Relaxed structures from a DFT study of the reaction O-H* + TiI4 → O-TiI3* + HI (first ligand exchange) on α-cristobalite SiO2(101) with 4.9 single silanols per nm²

They can include metastable forms, forms that only their symmetry keeps from distorting, and reference structures, such as a clean host or a free molecule. Many lattices were held, and may come from another functional. Learned potentials proposed many of the starting structures, and made any amorphous part.

A slab (16 H, 4 I, 64 O, 32 Si and 1 Ti atoms), relaxed in r2SCAN+rVV10 with the first 40 atoms held:
117
Lattice="12.8567 0 0 -2.0524 12.6918 0 0 0 27.5" pbc="T T F"
H 7.08 2.814 6
H 3.353 5.987 6
H -0.375 9.16 6
H 8.755 12.333 6
H 1.73 0.184 6.474
H 10.859 3.357 6.474
H 7.132 6.53 6.474
H 3.405 9.703 6.474
O 5.86 1.102 7.332
O 2.133 4.275 7.332
O 11.262 7.448 7.332
O 7.535 10.621 7.332
Si 6.589 2.542 7.355
Si 2.862 5.715 7.355
Si -0.866 8.888 7.355
Si 8.264 12.061 7.355
Si 2.254 0.295 7.843
O 9.267 0.518 7.773
Si 11.383 3.467 7.843
O 5.539 3.691 7.773
Si 7.656 6.64 7.843
O 1.812 6.864 7.773
Si 3.929 9.813 7.843
O 10.941 10.037 7.773
O 0 2.816 7.898
O 9.129 5.989 7.898
O 5.402 9.162 7.898
O 1.675 12.335 7.898
Si 5.232 0.017 8.345
O 2.383 1.84 8.29
Si 1.505 3.19 8.345
O 11.512 5.013 8.29
Si 10.634 6.363 8.345
O 7.785 8.186 8.29
Si 6.907 9.536 8.345
O 4.058 11.358 8.29
O 7.806 2.577 8.414
O 4.078 5.75 8.414
O 0.351 8.923 8.414
O 9.481 12.096 8.414
Si 9.108 1.721 8.851
O 10.409 2.676 8.866
Si 5.379 4.894 8.855
O 6.683 5.848 8.865
Si 1.65 8.066 8.854
O 2.955 9.021 8.867
Si 10.776 11.236 8.852
O -0.774 12.189 8.867
O 5.232 0.63 9.841
O 1.529 3.826 9.826
O 10.672 7.002 9.823
O 6.938 10.189 9.819
O 10.539 10.653 10.339
O 8.928 1.15 10.353
O 5.192 4.34 10.363
O 1.451 7.5 10.354
O 0.128 2.12 11.247
O 9.24 5.303 11.223
O 5.496 8.472 11.175
Si 4.58 0.386 11.297
Si 0.875 3.558 11.272
Si 10.005 6.731 11.261
Si 6.277 9.889 11.252
O 1.708 11.682 11.289
O -0.164 4.747 11.614
O 8.968 7.921 11.593
O 5.23 11.069 11.618
O 3.606 1.619 11.662
Si 9.429 1.345 11.883
Si 5.681 4.54 11.897
Si 1.933 7.686 11.89
Si 11.049 10.817 11.867
O -0.341 10.165 12.024
O 10.899 0.735 12.119
O 7.154 3.925 12.124
O 3.416 7.085 12.098
O 9.52 2.901 12.298
O 5.796 6.102 12.305
Si 4.956 7.478 12.346
O 2.042 9.244 12.313
O -1.655 12.375 12.268
O 5.775 0.368 12.394
Si 12.452 1.08 12.382
O 2.04 3.606 12.391
Si 8.702 4.29 12.377
O 11.163 6.758 12.389
O 7.426 9.903 12.384
Si 1.171 10.607 12.383
Si 5.063 12.237 12.72
O 8.382 0.527 12.81
Si 3.363 2.764 12.786
Si -0.381 5.883 12.752
O 0.9 6.869 12.832
Si 8.742 9.034 12.752
O 10.011 10.035 12.835
O 4.639 3.755 12.853
O -0.18 1.754 13.846
O 8.917 5.008 13.826
O 5.144 8.259 13.769
O 1.314 11.32 13.831
H 4.8 10.488 14.1
H 0.715 1.684 14.21
O 2.989 2.118 14.227
H 9.81 4.941 14.195
O -0.743 5.185 14.177
H 6.023 8.21 14.174
O 8.4 8.291 14.158
O 4.882 11.457 14.18
H 8.703 7.38 14.264
H -0.322 4.343 14.387
H 1.683 10.827 14.576
H 3.633 1.538 14.651
I 6.41 1.672 15.644
I 7.594 11.412 16.004
Ti 5.103 11.974 16.367
I 3.358 10 16.578
I 5.221 12.433 18.898

A slab (15 H, 3 I, 64 O, 32 Si and 1 Ti atoms), relaxed in r2SCAN+rVV10 with the first 40 atoms held:
115
Lattice="12.8567 0 0 -2.0524 12.6918 0 0 0 27.5" pbc="T T F"
H 7.08 2.814 6
H 3.353 5.987 6
H -0.375 9.16 6
H 8.755 12.333 6
H 1.73 0.184 6.474
H 10.859 3.357 6.474
H 7.132 6.53 6.474
H 3.405 9.703 6.474
O 5.86 1.102 7.332
O 2.133 4.275 7.332
O 11.262 7.448 7.332
O 7.535 10.621 7.332
Si 6.589 2.542 7.355
Si 2.862 5.715 7.355
Si -0.866 8.888 7.355
Si 8.264 12.061 7.355
Si 2.254 0.295 7.843
O 9.267 0.518 7.773
Si 11.383 3.467 7.843
O 5.539 3.691 7.773
Si 7.656 6.64 7.843
O 1.812 6.864 7.773
Si 3.929 9.813 7.843
O 10.941 10.037 7.773
O 0 2.816 7.898
O 9.129 5.989 7.898
O 5.402 9.162 7.898
O 1.675 12.335 7.898
Si 5.232 0.017 8.345
O 2.383 1.84 8.29
Si 1.505 3.19 8.345
O 11.512 5.013 8.29
Si 10.634 6.363 8.345
O 7.785 8.186 8.29
Si 6.907 9.536 8.345
O 4.058 11.358 8.29
O 7.806 2.577 8.414
O 4.078 5.75 8.414
O 0.351 8.923 8.414
O 9.481 12.096 8.414
Si 10.776 11.238 8.849
Si 9.107 1.72 8.854
O 10.409 2.676 8.864
Si 5.379 4.893 8.854
O 6.681 5.849 8.865
Si 1.651 8.064 8.852
O 2.952 9.023 8.867
O -0.772 12.187 8.868
O 5.241 0.632 9.843
O 1.528 3.831 9.822
O 10.669 7.01 9.82
O 6.935 10.18 9.82
O 1.46 7.475 10.346
O 10.532 10.663 10.338
O 8.924 1.148 10.353
O 5.194 4.329 10.358
O 0.113 2.131 11.241
O 9.224 5.322 11.212
O 5.455 8.519 11.212
Si 4.608 0.414 11.313
Si 0.866 3.566 11.264
Si 9.994 6.746 11.256
Si 6.255 9.929 11.256
O 1.724 11.708 11.299
O -0.172 4.759 11.6
O 8.961 7.938 11.593
O 5.244 11.14 11.588
O 3.615 1.638 11.666
Si 9.408 1.354 11.887
Si 5.684 4.552 11.888
Si 1.931 7.674 11.883
Si 11.029 10.838 11.867
O -0.357 10.182 12.019
O 10.883 0.741 12.12
O 7.153 3.934 12.129
O 3.409 7.083 12.132
O 9.529 2.919 12.271
O 5.804 6.12 12.261
O 2.033 9.248 12.25
Si 1.165 10.599 12.326
O -1.665 12.394 12.274
O 5.771 0.391 12.434
Si 12.431 1.097 12.379
O 2.032 3.614 12.381
Si 8.703 4.301 12.367
O 11.152 6.765 12.388
Si 4.952 7.487 12.364
O 7.411 9.924 12.386
Si -0.393 5.887 12.743
Si 8.724 9.054 12.746
O 8.356 0.578 12.831
Si 3.364 2.79 12.782
O 0.884 6.88 12.827
O 9.997 10.052 12.832
Si 5.06 12.234 12.777
O 4.636 3.785 12.853
O -0.204 1.786 13.839
O 8.929 5.013 13.818
O 5.16 8.201 13.816
O 1.302 11.223 13.833
H 0.68 1.695 14.225
O 2.983 2.161 14.229
H 9.83 4.959 14.17
O -0.746 5.174 14.164
H 6.063 8.184 14.167
O 8.38 8.323 14.16
H 4.896 10.53 14.216
O 4.897 11.496 14.206
H -0.362 4.305 14.333
H 8.707 7.424 14.285
H 3.651 1.718 14.77
Ti 1.18 11.062 15.585
I 2.04 8.74 16.17
I -1.298 11.283 16.157
I 4.617 0.192 16.768

A slab (15 H, 3 I, 64 O, 32 Si and 1 Ti atoms), relaxed in r2SCAN+rVV10 with the first 40 atoms held:
115
Lattice="12.8567 0 0 -2.0524 12.6918 0 0 0 27.5" pbc="T T F"
H 7.08 2.814 6
H 3.353 5.987 6
H -0.375 9.16 6
H 8.755 12.333 6
H 1.73 0.184 6.474
H 10.859 3.357 6.474
H 7.132 6.53 6.474
H 3.405 9.703 6.474
O 5.86 1.102 7.332
O 2.133 4.275 7.332
O 11.262 7.448 7.332
O 7.535 10.621 7.332
Si 6.589 2.542 7.355
Si 2.862 5.715 7.355
Si -0.866 8.888 7.355
Si 8.264 12.061 7.355
Si 2.254 0.295 7.843
O 9.267 0.518 7.773
Si 11.383 3.467 7.843
O 5.539 3.691 7.773
Si 7.656 6.64 7.843
O 1.812 6.864 7.773
Si 3.929 9.813 7.843
O 10.941 10.037 7.773
O 0 2.816 7.898
O 9.129 5.989 7.898
O 5.402 9.162 7.898
O 1.675 12.335 7.898
Si 5.232 0.017 8.345
O 2.383 1.84 8.29
Si 1.505 3.19 8.345
O 11.512 5.013 8.29
Si 10.634 6.363 8.345
O 7.785 8.186 8.29
Si 6.907 9.536 8.345
O 4.058 11.358 8.29
O 7.806 2.577 8.414
O 4.078 5.75 8.414
O 0.351 8.923 8.414
O 9.481 12.096 8.414
Si 9.108 1.721 8.85
O 10.409 2.678 8.864
Si 5.378 4.891 8.852
O 6.68 5.848 8.865
Si 1.651 8.066 8.857
O 2.954 9.023 8.866
Si 10.776 11.237 8.85
O -0.773 12.188 8.868
O 5.242 0.641 9.835
O 1.533 3.835 9.822
O 10.666 7.016 9.818
O 6.919 10.17 9.828
O 5.192 4.294 10.342
O 10.531 10.659 10.338
O 8.938 1.153 10.354
O 1.468 7.502 10.363
O 0.114 2.149 11.243
O 9.188 5.359 11.209
Si 4.58 0.417 11.287
Si 0.869 3.583 11.266
Si 9.984 6.77 11.253
O 5.451 8.545 11.285
Si 6.26 9.945 11.281
O 1.726 11.703 11.289
O 3.581 1.639 11.624
O -0.167 4.777 11.595
O 8.968 7.977 11.588
O 5.264 11.18 11.599
Si 9.433 1.392 11.879
Si 5.676 4.529 11.872
Si 1.932 7.698 11.906
Si 11.048 10.843 11.86
O -0.343 10.189 12.008
O 10.893 0.766 12.143
O 7.148 3.917 12.125
O 9.55 2.959 12.244
O 5.794 6.1 12.206
O 3.404 7.09 12.157
O -1.655 12.404 12.248
O 2.028 9.26 12.316
O 5.757 0.44 12.403
Si 12.451 1.107 12.38
O 2.029 3.629 12.393
Si 8.69 4.321 12.358
O 11.139 6.771 12.386
Si 4.953 7.467 12.399
O 7.43 9.967 12.397
Si 1.17 10.628 12.368
Si -0.399 5.903 12.741
Si 5.059 12.318 12.723
O 8.364 0.633 12.831
Si 3.351 2.773 12.762
O 4.63 3.76 12.84
O 0.874 6.896 12.837
Si 8.739 9.085 12.751
O 10.017 10.074 12.845
O -0.159 1.779 13.844
O 8.913 5.021 13.815
O 1.304 11.362 13.812
O 5.177 8.066 13.887
H 0.751 1.737 14.174
O 2.984 2.089 14.192
H 9.817 4.97 14.161
O -0.76 5.183 14.158
H 6.092 8.169 14.186
O 8.393 8.342 14.158
O 4.867 11.584 14.169
H -0.358 4.325 14.338
H 8.707 7.435 14.27
H 3.53 1.359 14.507
H 1.445 10.804 14.59
Ti 4.611 11.354 15.89
I 2.928 9.467 16.395
I 5.722 0.891 16.74
I 6.863 10.819 16.947

A slab (15 H, 3 I, 64 O, 32 Si and 1 Ti atoms), relaxed in r2SCAN+rVV10 with the first 40 atoms held:
115
Lattice="12.8567 0 0 -2.0524 12.6918 0 0 0 27.5" pbc="T T F"
H 7.08 2.814 6
H 3.353 5.987 6
H -0.375 9.16 6
H 8.755 12.333 6
H 1.73 0.184 6.474
H 10.859 3.357 6.474
H 7.132 6.53 6.474
H 3.405 9.703 6.474
O 5.86 1.102 7.332
O 2.133 4.275 7.332
O 11.262 7.448 7.332
O 7.535 10.621 7.332
Si 6.589 2.542 7.355
Si 2.862 5.715 7.355
Si -0.866 8.888 7.355
Si 8.264 12.061 7.355
Si 2.254 0.295 7.843
O 9.267 0.518 7.773
Si 11.383 3.467 7.843
O 5.539 3.691 7.773
Si 7.656 6.64 7.843
O 1.812 6.864 7.773
Si 3.929 9.813 7.843
O 10.941 10.037 7.773
O 0 2.816 7.898
O 9.129 5.989 7.898
O 5.402 9.162 7.898
O 1.675 12.335 7.898
Si 5.232 0.017 8.345
O 2.383 1.84 8.29
Si 1.505 3.19 8.345
O 11.512 5.013 8.29
Si 10.634 6.363 8.345
O 7.785 8.186 8.29
Si 6.907 9.536 8.345
O 4.058 11.358 8.29
O 7.806 2.577 8.414
O 4.078 5.75 8.414
O 0.351 8.923 8.414
O 9.481 12.096 8.414
Si 1.651 8.064 8.849
Si 9.104 1.717 8.86
O 10.408 2.673 8.866
Si 5.379 4.894 8.854
O 6.681 5.849 8.865
O 2.952 9.023 8.867
Si 10.783 11.238 8.857
O -0.774 12.196 8.865
O 5.212 0.673 9.822
O 1.508 3.841 9.815
O 10.651 7.001 9.826
O 6.944 10.197 9.813
O 1.456 7.463 10.336
O 8.906 1.148 10.364
O 5.191 4.333 10.358
O 10.621 10.661 10.361
O 0.034 2.192 11.246
Si 0.816 3.612 11.248
O 5.449 8.529 11.171
Si 6.247 9.938 11.236
Si 4.545 0.469 11.276
O 9.202 5.337 11.256
Si 9.974 6.764 11.266
O 1.679 11.756 11.266
O 3.562 1.692 11.645
O -0.202 4.826 11.562
O 8.95 7.973 11.583
O 5.216 11.14 11.555
Si 9.365 1.345 11.91
Si 5.657 4.571 11.894
Si 1.923 7.698 11.868
Si 11.057 10.887 11.909
O 3.402 7.11 12.129
O 10.842 0.755 12.162
O 7.118 3.95 12.165
O 2.036 9.277 12.187
O -0.329 10.292 12.222
O 9.463 2.909 12.302
O 5.791 6.142 12.251
Si 4.946 7.511 12.338
O -1.693 12.458 12.263
O 5.737 0.453 12.371
Si 12.39 1.147 12.391
O 1.979 3.667 12.364
Si 8.669 4.31 12.403
O 11.13 6.809 12.398
O 7.39 9.953 12.379
Si 1.234 10.659 12.373
Si -0.407 5.931 12.734
Si 8.717 9.093 12.736
Si 4.978 12.248 12.711
O 8.318 0.523 12.846
Si 3.307 2.841 12.772
O 4.586 3.828 12.849
O 0.87 6.924 12.822
O 9.982 10.097 12.828
O -0.227 1.836 13.847
O 5.185 8.262 13.768
O 1.669 11.279 13.816
O 8.906 5.01 13.856
O -0.75 5.192 14.143
H 6.08 8.197 14.137
O 8.358 8.365 14.147
H 4.861 10.489 14.124
O 4.582 11.421 14.089
H 0.659 1.741 14.228
O 2.908 2.209 14.209
H 9.81 4.96 14.199
H -0.354 4.327 14.308
H 8.724 7.487 14.306
H 3.607 1.961 14.835
Ti 2.465 11.614 15.38
I 5.731 1.193 15.996
I 3.334 9.504 16.557
I 0.3 12.032 16.732

A slab (15 H, 3 I, 64 O, 32 Si and 1 Ti atoms), relaxed in r2SCAN+rVV10 with the first 40 atoms held:
115
Lattice="12.8567 0 0 -2.0524 12.6918 0 0 0 27.5" pbc="T T F"
H 7.08 2.814 6
H 3.353 5.987 6
H -0.375 9.16 6
H 8.755 12.333 6
H 1.73 0.184 6.474
H 10.859 3.357 6.474
H 7.132 6.53 6.474
H 3.405 9.703 6.474
O 5.86 1.102 7.332
O 2.133 4.275 7.332
O 11.262 7.448 7.332
O 7.535 10.621 7.332
Si 6.589 2.542 7.355
Si 2.862 5.715 7.355
Si -0.866 8.888 7.355
Si 8.264 12.061 7.355
Si 2.254 0.294 7.843
O 9.266 0.518 7.774
Si 11.383 3.467 7.843
O 5.539 3.691 7.774
Si 7.656 6.64 7.843
O 1.812 6.864 7.774
Si 3.929 9.813 7.843
O 10.942 10.037 7.774
O 0 2.816 7.898
O 9.129 5.989 7.898
O 5.402 9.162 7.898
O 1.675 12.335 7.898
Si 5.232 0.017 8.345
O 2.383 1.84 8.29
Si 1.505 3.19 8.345
O 11.512 5.013 8.29
Si 10.634 6.363 8.345
O 7.785 8.186 8.29
Si 6.907 9.536 8.345
O 4.058 11.358 8.29
O 7.806 2.577 8.414
O 4.078 5.75 8.414
O 0.351 8.923 8.414
O 9.48 12.096 8.414
Si 9.104 1.719 8.851
O 10.41 2.671 8.866
Si 5.381 4.894 8.852
O 6.682 5.851 8.865
Si 1.651 8.065 8.853
O 2.953 9.023 8.868
Si 10.775 11.239 8.851
O -0.772 12.187 8.87
O 5.247 0.628 9.845
O 1.535 3.806 9.835
O 10.673 7.009 9.822
O 6.949 10.183 9.818
O 8.88 1.146 10.341
O 10.53 10.67 10.343
O 5.207 4.33 10.356
O 1.462 7.488 10.353
O 9.263 5.294 11.216
O 5.475 8.507 11.197
Si 4.617 0.408 11.316
O 0.1 2.131 11.272
Si 0.887 3.548 11.287
Si 10.015 6.728 11.263
Si 6.269 9.919 11.25
O 1.73 11.703 11.299
O -0.136 4.756 11.614
O 8.969 7.908 11.608
O 5.252 11.123 11.582
O 3.632 1.634 11.67
Si 9.399 1.324 11.864
Si 5.707 4.552 11.882
Si 1.943 7.682 11.888
Si 11.028 10.829 11.873
O 10.869 0.678 12.019
O -0.354 10.181 12.012
O 7.176 3.93 12.121
O 3.423 7.09 12.122
O 9.545 2.883 12.268
O 5.823 6.119 12.26
O 2.039 9.253 12.274
Si 1.165 10.601 12.329
O -1.68 12.379 12.311
O 5.778 0.369 12.439
Si 12.394 1.073 12.368
O 2.049 3.582 12.408
Si 8.73 4.273 12.365
O 11.176 6.756 12.39
Si 4.968 7.484 12.355
O 7.425 9.911 12.382
Si 8.731 9.034 12.75
O 8.363 0.554 12.832
Si 3.397 2.778 12.801
O 4.66 3.79 12.844
Si -0.366 5.884 12.754
O 0.906 6.882 12.837
O 10.009 10.025 12.837
Si 5.068 12.211 12.776
O 12.546 1.787 13.822
O 8.959 4.976 13.82
O 5.171 8.207 13.805
O 1.28 11.242 13.835
H 9.864 4.93 14.164
O -0.717 5.172 14.176
H 6.072 8.183 14.161
O 8.373 8.316 14.167
H 4.907 10.494 14.196
O 4.915 11.46 14.199
O 3.114 2.151 14.264
H 8.71 7.422 14.306
H -0.31 4.314 14.351
H 0.138 1.286 14.515
H 3.849 1.802 14.782
Ti 1.137 11.173 15.588
I -1.307 11.695 16.198
I 1.71 8.787 16.255
I 4.779 0.132 16.748

A slab (15 H, 3 I, 64 O, 32 Si and 1 Ti atoms), relaxed in r2SCAN+rVV10 with the first 40 atoms held:
115
Lattice="12.8567 0 0 -2.0524 12.6918 0 0 0 27.5" pbc="T T F"
H 7.08 2.814 6
H 3.353 5.987 6
H -0.375 9.16 6
H 8.755 12.333 6
H 1.73 0.184 6.474
H 10.859 3.357 6.474
H 7.132 6.53 6.474
H 3.405 9.703 6.474
O 5.86 1.102 7.332
O 2.133 4.275 7.332
O 11.262 7.448 7.332
O 7.535 10.621 7.332
Si 6.589 2.542 7.355
Si 2.862 5.715 7.355
Si -0.866 8.888 7.355
Si 8.264 12.061 7.355
Si 2.254 0.295 7.843
O 9.267 0.518 7.773
Si 11.383 3.467 7.843
O 5.539 3.691 7.773
Si 7.656 6.64 7.843
O 1.812 6.864 7.773
Si 3.929 9.813 7.843
O 10.941 10.037 7.773
O 0 2.816 7.898
O 9.129 5.989 7.898
O 5.402 9.162 7.898
O 1.675 12.335 7.898
Si 5.232 0.017 8.345
O 2.383 1.84 8.29
Si 1.505 3.19 8.345
O 11.512 5.013 8.29
Si 10.634 6.363 8.345
O 7.785 8.186 8.29
Si 6.907 9.536 8.345
O 4.058 11.358 8.29
O 7.806 2.577 8.414
O 4.078 5.75 8.414
O 0.351 8.923 8.414
O 9.481 12.096 8.414
Si 10.775 11.239 8.848
Si 9.108 1.721 8.85
O 10.41 2.676 8.865
Si 5.38 4.894 8.851
O 6.681 5.85 8.864
Si 1.65 8.064 8.852
O 2.951 9.023 8.868
O -0.77 12.185 8.87
O 1.541 3.823 9.827
O 10.685 7.021 9.814
O 6.925 10.181 9.824
O 5.231 0.597 9.857
O 8.924 1.153 10.349
O 1.454 7.473 10.344
O 10.516 10.672 10.338
O 5.208 4.318 10.35
O 9.261 5.311 11.187
O 5.47 8.525 11.238
Si 4.636 0.398 11.345
O 0.184 2.088 11.252
Si 0.906 3.538 11.278
Si 10.025 6.737 11.251
Si 6.274 9.931 11.277
O 1.765 11.689 11.42
O -0.159 4.704 11.622
O 8.985 7.917 11.601
O 5.276 11.145 11.644
O 3.644 1.627 11.681
Si 9.453 1.359 11.867
Si 5.726 4.547 11.87
Si 1.952 7.635 11.876
O -0.343 10.143 11.948
Si 11.045 10.812 11.857
O 10.923 0.722 12.056
O 7.195 3.92 12.097
O 3.434 7.039 12.079
O 5.849 6.115 12.233
O 9.589 2.922 12.254
Si 8.742 4.292 12.344
O 2.045 9.199 12.289
O -1.635 12.355 12.31
O 5.82 0.414 12.443
Si 12.464 1.063 12.376
O 2.074 3.606 12.393
O 11.189 6.743 12.375
Si 4.965 7.463 12.359
O 7.448 9.911 12.388
Si 1.158 10.54 12.371
Si -0.37 5.852 12.748
O 8.415 0.605 12.838
Si 3.414 2.792 12.788
O 4.687 3.786 12.845
O 0.925 6.818 12.823
Si 8.751 9.031 12.754
O 10.028 10.026 12.836
Si 5.116 12.271 12.806
O -0.223 1.76 13.839
O 8.957 5.013 13.793
O 5.105 8.126 13.836
O 1.178 11.059 13.928
H 9.856 4.958 14.152
O -0.743 5.157 14.174
H 8.683 7.369 14.248
H 6 8.212 14.191
O 8.422 8.296 14.168
H 0.581 1.549 14.332
O 3.084 2.176 14.252
O 5.025 11.621 14.279
H -0.36 4.289 14.353
H 4.607 10.761 14.396
H 3.772 1.711 14.736
I -0.811 8.684 15.626
Ti 0.814 10.637 15.612
I 2.97 9.924 16.784
I -0.266 12.647 16.79
